Relaxed structures from a DFT study of Si on Ga's site at the threading screw (c-type) dislocation in GaN (P63mc)

They can include metastable forms and reference structures, such as a clean host or a free molecule. Learned potentials proposed many of the starting structures, and made any amorphous part.

The defect in the dipole's cell (Ga335N336Si, net moment 0.4 μB), relaxed in r2SCAN:
672
Lattice="17.5781 -19.2567 2.5678 20.6375 19.2567 -2.5087 0 0 10.3674" pbc="T T T"
N 15.378 13.3 -1.385
N 16.962 10.539 -1.336
N 23.312 10.562 -1.303
N 24.894 13.329 -1.293
N 20.137 10.553 -1.242
N 18.543 13.313 -1.187
N 21.719 13.324 -1.162
N 20.106 16.083 -0.952
N 23.287 16.093 -0.994
Ga 13.749 8.696 -0.914
Ga 26.521 8.728 -0.886
Ga 15.344 11.448 -0.792
Ga 15.343 5.949 -0.657
Ga 24.923 5.984 -0.672
Ga 16.94 8.702 -0.681
Ga 23.33 8.726 -0.665
Ga 24.925 11.476 -0.733
Ga 20.136 8.716 -0.595
Ga 18.537 11.456 -0.616
Ga 21.732 11.469 -0.597
Ga 16.935 14.2 -0.564
Ga 18.54 5.964 -0.506
Ga 21.732 5.978 -0.508
Ga 20.128 14.211 -0.461
Ga 23.322 14.222 -0.511
N 4.247 3.241 -0.254
Ga 16.952 3.213 -0.325
Ga 20.141 3.226 -0.274
Ga 23.322 3.244 -0.337
Ga 18.514 16.955 -0.242
Ga 21.701 16.964 -0.229
Ga 12.197 0.461 0.02
Ga 15.384 0.466 -0.007
Ga 18.567 0.471 0.007
Ga 21.735 0.485 0.019
Ga 24.875 0.519 0
N 32.812 3.211 0
N 7.494 3.232 0.055
N 9.262 0.388 0.232
Ga 2.632 2.288 0.228
Ga 5.828 2.287 0.349
Ga 23.38 -2.262 0.387
Ga 34.455 2.258 0.382
N 28.233 -3.169 0.477
Ga 13.825 -2.284 0.481
N 9.052 5.954 0.499
N 31.228 5.963 0.477
Ga 26.549 -2.23 0.618
Ga 31.255 2.266 0.662
N 29.575 3.21 0.655
N 10.62 8.709 0.694
N 29.655 8.729 0.736
Ga 24.978 -5.015 0.785
N 8.946 -3.146 0.774
N 10.738 3.216 0.803
Ga 32.872 5.021 0.849
N 7.428 -5.926 0.917
Ga 12.243 -5.024 0.906
Ga 10.633 -2.244 0.936
Ga 9.05 2.385 0.868
Ga 7.394 5.033 0.869
N 28.062 5.965 0.934
N 31.345 -3.198 0.984
N 12.221 5.947 0.971
N 13.792 8.7 1.041
Ga 10.65 -7.771 1.14
Ga 26.567 -7.782 1.079
Ga 8.985 7.78 1.147
N 26.484 8.731 1.069
Ga 28.14 -5.001 1.188
N 15.387 11.446 1.162
N 24.898 11.496 1.223
N 5.81 -3.164 1.313
Ga 29.709 5.024 1.319
N 15.371 5.922 1.3
N 24.903 5.954 1.283
N 16.962 8.691 1.274
N 23.313 8.72 1.289
N 18.551 11.463 1.337
Ga 29.735 -7.796 1.449
Ga 9.062 -4.985 1.361
N 13.8 3.138 1.438
N 26.495 3.171 1.351
Ga 10.582 5.024 1.388
N 18.551 5.935 1.449
N 21.729 5.948 1.446
N 20.137 8.706 1.358
N 21.724 11.479 1.357
N 16.971 14.219 1.388
N 23.307 14.253 1.443
Ga 7.477 -7.771 1.497
N 34.503 -3.178 1.508
Ga 29.708 -2.198 1.491
Ga 12.162 7.786 1.537
Ga 28.114 7.803 1.547
N 20.136 14.235 1.492
N 16.972 3.166 1.632
N 23.331 3.183 1.619
Ga 13.754 10.534 1.65
Ga 31.317 -5.051 1.663
N 7.161 -0.371 1.66
N 28.24 0.361 1.724
N 20.152 3.18 1.682
Ga 26.523 10.566 1.715
N 18.542 16.989 1.71
N 21.709 17.001 1.726
Ga 5.876 -5.031 1.782
N 4.162 -0.39 1.803
Ga 26.529 5.055 1.822
Ga 15.346 7.781 1.841
Ga 15.361 13.258 1.844
Ga 7.395 -2.253 1.886
N 1.019 -0.41 1.85
N 32.865 -0.391 1.868
N 36.06 -0.416 1.92
N 15.414 0.395 1.949
Ga 28.128 2.299 1.854
Ga 13.75 5.027 1.868
Ga 24.931 7.809 1.85
Ga 16.95 10.526 1.896
Ga 23.335 10.558 1.927
Ga 24.929 13.318 1.935
N 29.523 -0.285 2.049
N 12.25 0.289 1.976
N 18.589 0.418 1.963
N 21.775 0.425 1.977
N 24.977 0.414 1.963
Ga 18.544 7.791 1.999
Ga 21.739 7.804 2.003
Ga 20.142 10.544 1.989
Ga 18.546 13.282 2.041
Ga 32.91 -2.295 2.147
Ga 12.23 2.218 2.053
Ga 16.949 5.041 2.099
Ga 23.337 5.06 2.088
Ga 21.735 13.3 2.067
N 18.608 -16.025 2.247
Ga 4.247 -2.279 2.184
N 2.619 2.352 2.184
Ga 20.144 5.052 2.165
Ga 23.321 16.057 2.233
N 15.392 -16.039 2.302
N 17.018 -2.337 2.279
N 20.211 -2.326 2.264
N 23.417 -2.321 2.347
Ga 8.804 0.344 2.307
Ga 15.38 2.287 2.318
Ga 24.938 2.316 2.291
N 34.443 2.334 2.341
N 5.805 2.381 2.299
Ga 20.128 16.04 2.278
N 13.837 -2.362 2.433
Ga 18.563 2.3 2.399
Ga 21.75 2.31 2.4
N 16.999 -13.293 2.5
N 20.212 -13.284 2.507
N 18.615 -5.071 2.485
N 21.814 -5.061 2.535
N 18.608 -10.55 2.604
N 17.012 -7.814 2.628
N 20.214 -7.806 2.616
N 15.42 -5.081 2.583
N 26.652 -2.335 2.598
Ga 2.6 0.462 2.586
Ga 5.717 0.475 2.581
N 31.237 2.418 2.643
N 13.79 -13.293 2.651
N 23.426 -13.287 2.688
N 15.403 -10.554 2.682
N 21.817 -10.544 2.682
N 25.013 -5.046 2.741
Ga 17.005 -0.454 2.701
Ga 20.182 -0.445 2.706
Ga 23.37 -0.43 2.736
Ga 34.481 0.439 2.69
Ga 31.358 0.544 2.692
Ga 37.655 0.452 2.664
Ga 17.015 -16.976 2.799
N 13.813 -7.817 2.793
N 23.416 -7.798 2.755
Ga 13.845 -0.461 2.753
Ga 26.575 -0.421 2.761
N 8.964 2.271 2.824
N 7.424 5.063 2.823
N 32.848 5.077 2.805
N 12.199 -10.54 2.909
N 25.017 -10.547 2.914
N 12.232 -5.092 2.859
N 10.679 -2.422 2.896
N 26.604 -7.795 3.035
Ga 18.617 -3.201 2.979
Ga 21.804 -3.188 3.017
Ga 4.203 3.214 2.972
Ga 15.415 -14.231 3.122
Ga 18.607 -14.222 3.056
Ga 21.794 -14.219 3.143
N 10.609 -7.772 3.097
N 28.201 -5.061 3.144
Ga 15.444 -3.211 3.066
Ga 10.716 -0.535 3.106
N 9.034 7.772 3.106
Ga 17.015 -11.473 3.234
Ga 20.202 -11.465 3.237
Ga 17.028 -5.962 3.203
Ga 20.209 -5.951 3.182
Ga 25.004 -3.164 3.193
Ga 32.877 3.2 3.226
Ga 15.43 -8.721 3.34
Ga 18.614 -8.713 3.255
Ga 21.798 -8.706 3.321
Ga 23.391 -5.94 3.311
N 9.009 -4.992 3.321
Ga 7.378 3.181 3.267
N 10.628 4.974 3.35
N 29.63 5.033 3.279
Ga 13.828 -11.471 3.385
Ga 23.385 -11.466 3.4
N 29.785 -7.794 3.406
Ga 13.853 -5.975 3.382
Ga 12.302 -3.241 3.363
N 29.947 -2.504 3.418
Ga 24.975 -8.71 3.536
N 7.432 -7.755 3.454
N 12.205 7.756 3.495
N 28.067 7.795 3.503
Ga 12.239 -8.706 3.568
Ga 26.554 -5.95 3.606
N 31.414 -5.082 3.609
N 13.789 10.532 3.606
Ga 10.65 -11.468 3.681
Ga 10.655 -5.935 3.724
N 5.843 -4.98 3.74
Ga 28.194 -3.229 3.692
Ga 8.98 5.928 3.724
Ga 31.289 5.944 3.702
N 26.486 10.564 3.671
N 7.427 -2.172 3.845
N 27.96 2.235 3.813
N 13.796 4.988 3.826
N 26.464 5.035 3.778
N 15.375 7.767 3.797
N 24.896 7.8 3.805
N 15.357 13.316 3.812
Ga 9.063 -8.695 3.9
Ga 28.148 -8.712 3.87
Ga 29.625 3.213 3.893
Ga 10.574 8.702 3.922
N 16.959 10.543 3.851
N 20.137 10.553 3.942
N 23.312 10.561 3.881
N 24.894 13.329 3.89
Ga 29.747 -5.966 4.029
Ga 9.078 -3.166 3.978
N 12.242 2.178 3.998
Ga 10.566 3.139 3.997
N 23.305 5.039 4.041
N 18.55 7.783 3.953
N 21.724 7.795 3.956
Ga 29.702 8.719 3.963
N 18.542 13.312 3.994
N 21.719 13.323 4.022
Ga 7.478 -5.931 4.144
N 32.982 -2.283 4.091
N 4.252 -2.232 4.14
Ga 29.724 -0.727 4.102
N 16.966 5.014 4.053
N 20.138 5.029 4.119
N 24.873 2.281 4.242
Ga 12.153 5.932 4.198
Ga 28.105 5.974 4.164
N 20.11 16.082 4.234
N 23.288 16.093 4.19
N 15.384 2.247 4.272
Ga 13.748 8.698 4.268
Ga 26.521 8.728 4.298
Ga 31.383 -3.31 4.38
N 18.559 2.265 4.353
N 21.727 2.276 4.354
Ga 15.339 11.455 4.386
Ga 5.895 -3.176 4.537
N 2.643 0.501 4.538
N 5.848 0.537 4.514
Ga 15.343 5.949 4.527
Ga 24.923 5.984 4.512
Ga 16.938 8.705 4.503
Ga 23.33 8.726 4.519
Ga 24.925 11.476 4.451
N 31.299 0.383 4.641
N 34.489 0.474 4.642
N 37.669 0.489 4.617
Ga 26.508 3.247 4.578
Ga 20.135 8.716 4.588
Ga 18.536 11.457 4.567
Ga 21.732 11.468 4.587
Ga 16.937 14.204 4.61
Ga 34.524 -3.236 4.742
N 13.778 -0.509 4.709
N 16.979 -0.491 4.655
N 20.161 -0.482 4.66
N 23.319 -0.478 4.689
N 26.407 -0.477 4.722
Ga 13.743 3.199 4.66
Ga 18.539 5.964 4.677
Ga 21.732 5.978 4.675
Ga 20.128 14.211 4.722
Ga 23.322 14.221 4.672
N 17.005 -16.919 4.755
Ga 23.323 3.244 4.846
N 18.604 -3.226 4.934
Ga 7.506 -0.403 4.899
Ga 28.021 0.496 4.941
N 4.249 3.242 4.93
Ga 16.952 3.213 4.859
Ga 20.142 3.226 4.91
Ga 18.514 16.955 4.935
N 18.605 -14.175 5.011
N 15.395 -3.233 5.023
N 21.813 -3.22 4.975
Ga 4.258 -0.448 5.036
Ga 21.702 16.964 4.955
N 15.404 -14.184 5.078
N 21.803 -14.165 5.097
N 20.217 -5.962 5.137
Ga 1.056 -0.461 5.079
Ga 32.89 -0.508 5.079
Ga 36.086 -0.476 5.144
N 10.464 -0.405 5.086
N 17.007 -11.444 5.188
N 20.211 -11.437 5.19
N 18.613 -8.703 5.208
N 17.009 -5.967 5.157
N 25.029 -3.212 5.156
Ga 12.197 0.461 5.204
Ga 15.384 0.466 5.176
Ga 18.568 0.47 5.191
Ga 21.738 0.484 5.203
Ga 24.881 0.518 5.183
N 7.496 3.234 5.239
N 32.814 3.211 5.186
N 13.805 -11.444 5.34
N 15.406 -8.706 5.294
N 21.819 -8.701 5.276
N 13.797 -5.964 5.339
N 23.426 -5.959 5.268
N 12.168 -3.206 5.326
N 23.414 -11.445 5.354
N 9.263 0.389 5.416
Ga 2.634 2.289 5.412
Ga 15.417 -16.062 5.529
Ga 18.602 -16.05 5.475
N 12.199 -8.703 5.525
N 25.021 -8.712 5.494
Ga 17.009 -2.284 5.508
Ga 20.198 -2.278 5.492
Ga 5.829 2.288 5.533
N 10.607 -11.465 5.638
N 26.627 -5.951 5.566
Ga 23.388 -2.261 5.572
Ga 34.46 2.261 5.567
Ga 17.012 -13.303 5.728
Ga 20.195 -13.295 5.736
N 10.591 -5.935 5.684
Ga 18.613 -5.035 5.714
N 28.266 -3.165 5.659
Ga 13.826 -2.284 5.665
N 9.055 5.958 5.683
N 31.228 5.962 5.661
Ga 18.608 -10.544 5.834
N 28.202 -8.72 5.828
Ga 20.206 -7.786 5.846
Ga 15.427 -5.039 5.813
Ga 21.801 -5.027 5.764
Ga 26.574 -2.232 5.801
Ga 31.257 2.254 5.836
N 29.578 3.207 5.838
Ga 13.832 -13.302 5.879
Ga 23.378 -13.3 5.914
Ga 15.424 -10.547 5.912
Ga 21.795 -10.541 5.911
N 9.019 -8.7 5.857
Ga 17.02 -7.791 5.859
N 10.627 8.72 5.879
N 29.655 8.729 5.92
Ga 13.833 -7.792 6.024
Ga 23.392 -7.783 5.984
N 29.8 -5.943 5.995
Ga 24.982 -5.013 5.969
N 8.946 -3.146 5.957
N 10.739 3.218 5.988
Ga 32.872 5.02 6.033
Ga 24.98 -10.55 6.142
Ga 12.238 -10.546 6.136
N 7.428 -5.925 6.101
Ga 12.243 -5.023 6.09
Ga 10.633 -2.244 6.12
Ga 9.051 2.386 6.052
Ga 7.396 5.035 6.053
N 28.063 5.963 6.118
N 12.222 5.951 6.154
N 13.793 8.709 6.225
Ga 10.65 -7.771 6.324
Ga 26.569 -7.78 6.264
N 31.356 -3.162 6.314
Ga 8.99 7.786 6.331
N 26.484 8.73 6.253
N 15.378 11.474 6.342
Ga 28.151 -4.995 6.363
N 24.898 11.496 6.406
Ga 9.062 -4.985 6.544
N 5.811 -3.164 6.496
N 26.502 3.163 6.535
Ga 29.71 5.021 6.502
N 15.371 5.925 6.484
N 24.905 5.951 6.467
N 16.958 8.699 6.457
N 20.137 8.707 6.542
N 23.314 8.719 6.473
N 18.551 11.465 6.521
N 21.723 11.48 6.541
Ga 29.741 -7.785 6.628
N 13.801 3.14 6.622
Ga 10.583 5.027 6.572
N 18.55 5.938 6.632
N 21.73 5.947 6.63
N 16.983 14.221 6.563
N 23.306 14.253 6.627
Ga 7.477 -7.771 6.681
N 34.509 -3.175 6.702
Ga 29.732 -2.2 6.712
Ga 12.164 7.79 6.721
Ga 28.114 7.802 6.73
N 20.135 14.237 6.676
N 7.162 -0.371 6.844
N 16.972 3.167 6.816
N 23.334 3.181 6.803
Ga 13.757 10.542 6.837
Ga 31.316 -5.014 6.873
N 28.253 0.333 6.927
N 20.153 3.18 6.866
Ga 26.522 10.565 6.899
N 18.514 16.988 6.891
N 21.7 17 6.91
Ga 5.876 -5.031 6.966
N 1.022 -0.41 7.034
N 4.163 -0.39 6.986
Ga 28.136 2.284 7.038
Ga 26.532 5.05 7.005
Ga 15.345 7.785 7.025
Ga 24.932 7.808 7.034
Ga 15.382 13.275 7.041
Ga 7.396 -2.253 7.07
N 32.879 -0.405 7.061
N 36.067 -0.416 7.101
N 15.414 0.395 7.133
N 18.59 0.418 7.147
N 24.98 0.41 7.147
Ga 13.751 5.028 7.052
Ga 16.945 10.536 7.079
Ga 23.334 10.558 7.11
Ga 24.928 13.318 7.118
N 12.251 0.289 7.159
N 21.777 0.425 7.16
Ga 12.231 2.219 7.237
Ga 18.542 7.794 7.182
Ga 21.738 7.804 7.187
Ga 20.141 10.544 7.173
Ga 18.55 13.281 7.227
Ga 32.885 -2.315 7.306
N 29.523 -0.335 7.288
Ga 16.949 5.042 7.283
Ga 20.144 5.053 7.349
Ga 23.338 5.059 7.272
Ga 21.735 13.301 7.251
N 18.61 -16.023 7.431
Ga 4.247 -2.279 7.368
N 20.215 -2.326 7.448
N 2.62 2.352 7.368
Ga 23.316 16.058 7.417
N 15.397 -16.033 7.486
N 17.019 -2.337 7.462
N 23.427 -2.322 7.532
Ga 8.805 0.344 7.49
Ga 15.38 2.288 7.502
Ga 24.941 2.313 7.474
N 34.445 2.332 7.527
N 5.805 2.381 7.483
Ga 20.115 16.04 7.459
N 13.838 -2.362 7.616
Ga 18.563 2.3 7.583
Ga 21.751 2.31 7.584
N 17.001 -13.291 7.683
N 20.213 -13.283 7.691
N 18.617 -5.071 7.668
N 21.818 -5.061 7.719
N 13.79 -13.293 7.836
N 18.61 -10.549 7.787
N 17.012 -7.813 7.812
N 20.216 -7.806 7.799
N 15.42 -5.081 7.767
N 26.684 -2.343 7.789
Ga 2.602 0.462 7.769
Ga 5.717 0.475 7.764
Ga 37.657 0.452 7.847
N 31.236 2.401 7.818
N 23.427 -13.285 7.872
N 15.404 -10.553 7.866
N 21.818 -10.543 7.865
N 23.419 -7.796 7.939
N 25.021 -5.046 7.924
Ga 13.845 -0.46 7.936
Ga 17.005 -0.453 7.884
Ga 20.183 -0.445 7.889
Ga 23.371 -0.431 7.92
Ga 26.577 -0.427 7.943
Ga 34.483 0.434 7.864
Ga 31.365 0.526 7.867
Ga 17.017 -16.974 7.982
N 13.813 -7.817 7.977
N 12.232 -5.091 8.042
N 8.964 2.272 8.008
N 7.424 5.063 8.006
N 32.847 5.072 7.989
N 12.199 -10.54 8.092
N 25.021 -10.543 8.098
N 10.679 -2.422 8.08
Ga 18.608 -14.221 8.24
N 26.612 -7.786 8.22
Ga 15.445 -3.211 8.25
Ga 18.619 -3.201 8.162
Ga 21.809 -3.188 8.201
Ga 4.203 3.214 8.156
Ga 15.417 -14.229 8.306
Ga 21.795 -14.218 8.327
N 10.609 -7.772 8.281
N 28.222 -5.045 8.326
Ga 10.717 -0.535 8.289
N 9.034 7.771 8.289
Ga 17.016 -11.472 8.418
Ga 20.203 -11.464 8.421
Ga 18.615 -8.712 8.438
Ga 17.029 -5.961 8.386
Ga 20.211 -5.951 8.366
Ga 25.017 -3.164 8.377
Ga 32.873 3.192 8.406
Ga 15.431 -8.721 8.523
Ga 21.8 -8.705 8.505
Ga 23.395 -5.939 8.495
N 9.009 -4.992 8.505
Ga 12.302 -3.241 8.546
Ga 7.378 3.181 8.451
N 10.628 4.975 8.534
N 29.631 5.029 8.462
Ga 13.828 -11.471 8.569
Ga 23.387 -11.464 8.583
N 7.432 -7.755 8.638
N 29.803 -7.762 8.588
Ga 13.853 -5.975 8.566
Ga 24.98 -8.706 8.72
N 12.205 7.756 8.678
N 28.067 7.795 8.687
Ga 12.239 -8.706 8.752
Ga 26.564 -5.941 8.788
N 30.065 -2.52 8.759
N 13.79 10.532 8.791
Ga 10.65 -11.469 8.865
Ga 10.655 -5.934 8.908
N 5.843 -4.98 8.924
N 31.429 -4.929 8.893
Ga 28.223 -3.225 8.901
Ga 8.98 5.927 8.907
Ga 31.288 5.942 8.886
N 26.487 10.564 8.855
N 7.426 -2.172 9.029
N 27.957 2.234 8.995
N 13.796 4.988 9.009
N 26.463 5.035 8.96
N 15.376 7.766 8.981
N 24.896 7.8 8.988
Ga 9.063 -8.696 9.084
Ga 28.159 -8.699 9.052
Ga 29.624 3.21 9.076
N 18.551 7.782 9.135
N 21.724 7.795 9.14
Ga 10.572 8.7 9.105
Ga 29.702 8.719 9.147
Ga 29.748 -5.942 9.228
Ga 9.078 -3.166 9.162
N 12.242 2.178 9.181
Ga 10.566 3.139 9.18
N 16.966 5.013 9.237
N 23.305 5.039 9.225
Ga 7.477 -5.931 9.328
N 32.868 -2.377 9.277
N 4.248 -2.233 9.324
N 20.139 5.029 9.302
Ga 28.105 5.973 9.347
Ga 29.75 -0.71 9.361
N 24.872 2.281 9.424
Ga 12.153 5.931 9.382
N 15.383 2.247 9.455
N 18.558 2.265 9.537
N 21.726 2.276 9.537
Si 31.402 -3.282 9.578
Ga 5.893 -3.176 9.721
N 2.64 0.5 9.722
N 5.846 0.536 9.697
N 16.978 -0.491 9.839
N 20.159 -0.482 9.843
N 31.306 0.402 9.821
N 34.478 0.454 9.819
N 37.664 0.486 9.801
Ga 13.742 3.199 9.844
Ga 26.504 3.249 9.761
N 17.006 -16.92 9.939
Ga 34.51 -3.251 9.924
N 13.777 -0.509 9.892
N 23.314 -0.478 9.872
N 26.395 -0.481 9.9
N 18.602 -3.227 10.118
Ga 7.505 -0.404 10.083
Ga 28 0.506 10.116
N 18.605 -14.175 10.194
N 15.394 -3.233 10.206
N 21.807 -3.221 10.157
Ga 4.256 -0.449 10.22
N 15.404 -14.185 10.262
N 21.803 -14.165 10.281
N 17.008 -5.968 10.341
N 20.216 -5.963 10.32
N 25.017 -3.215 10.335
Ga 1.053 -0.462 10.263
Ga 32.876 -0.493 10.277
Ga 36.081 -0.479 10.33
N 10.464 -0.405 10.27
N 17.007 -11.444 10.372
N 20.211 -11.437 10.374
N 18.612 -8.703 10.392
N 13.804 -11.446 10.524
N 23.414 -11.445 10.537
N 15.406 -8.706 10.478
N 21.819 -8.702 10.459
N 13.797 -5.964 10.522
N 23.424 -5.96 10.451
N 12.167 -3.206 10.51
Ga 15.417 -16.063 10.712
Ga 18.603 -16.05 10.659
N 12.199 -8.703 10.709
N 25.02 -8.713 10.677
N 26.623 -5.953 10.746
Ga 17.008 -2.284 10.691
Ga 20.195 -2.278 10.675
N 10.607 -11.466 10.822
Ga 17.011 -13.304 10.912
Ga 20.195 -13.295 10.92
N 10.59 -5.935 10.868
Ga 18.612 -5.035 10.898
Ga 21.798 -5.027 10.947
Ga 18.608 -10.545 11.017
N 9.019 -8.7 11.04
N 28.201 -8.723 11.008
Ga 17.019 -7.792 11.043
Ga 20.205 -7.787 11.029
Ga 15.427 -5.039 10.997
Ga 13.831 -13.304 11.061
Ga 23.378 -13.3 11.098
Ga 15.424 -10.548 11.095
Ga 21.794 -10.541 11.094
Ga 13.833 -7.792 11.207
Ga 23.391 -7.784 11.167
N 29.785 -5.957 11.173
Ga 24.98 -10.552 11.325
Ga 12.238 -10.547 11.319
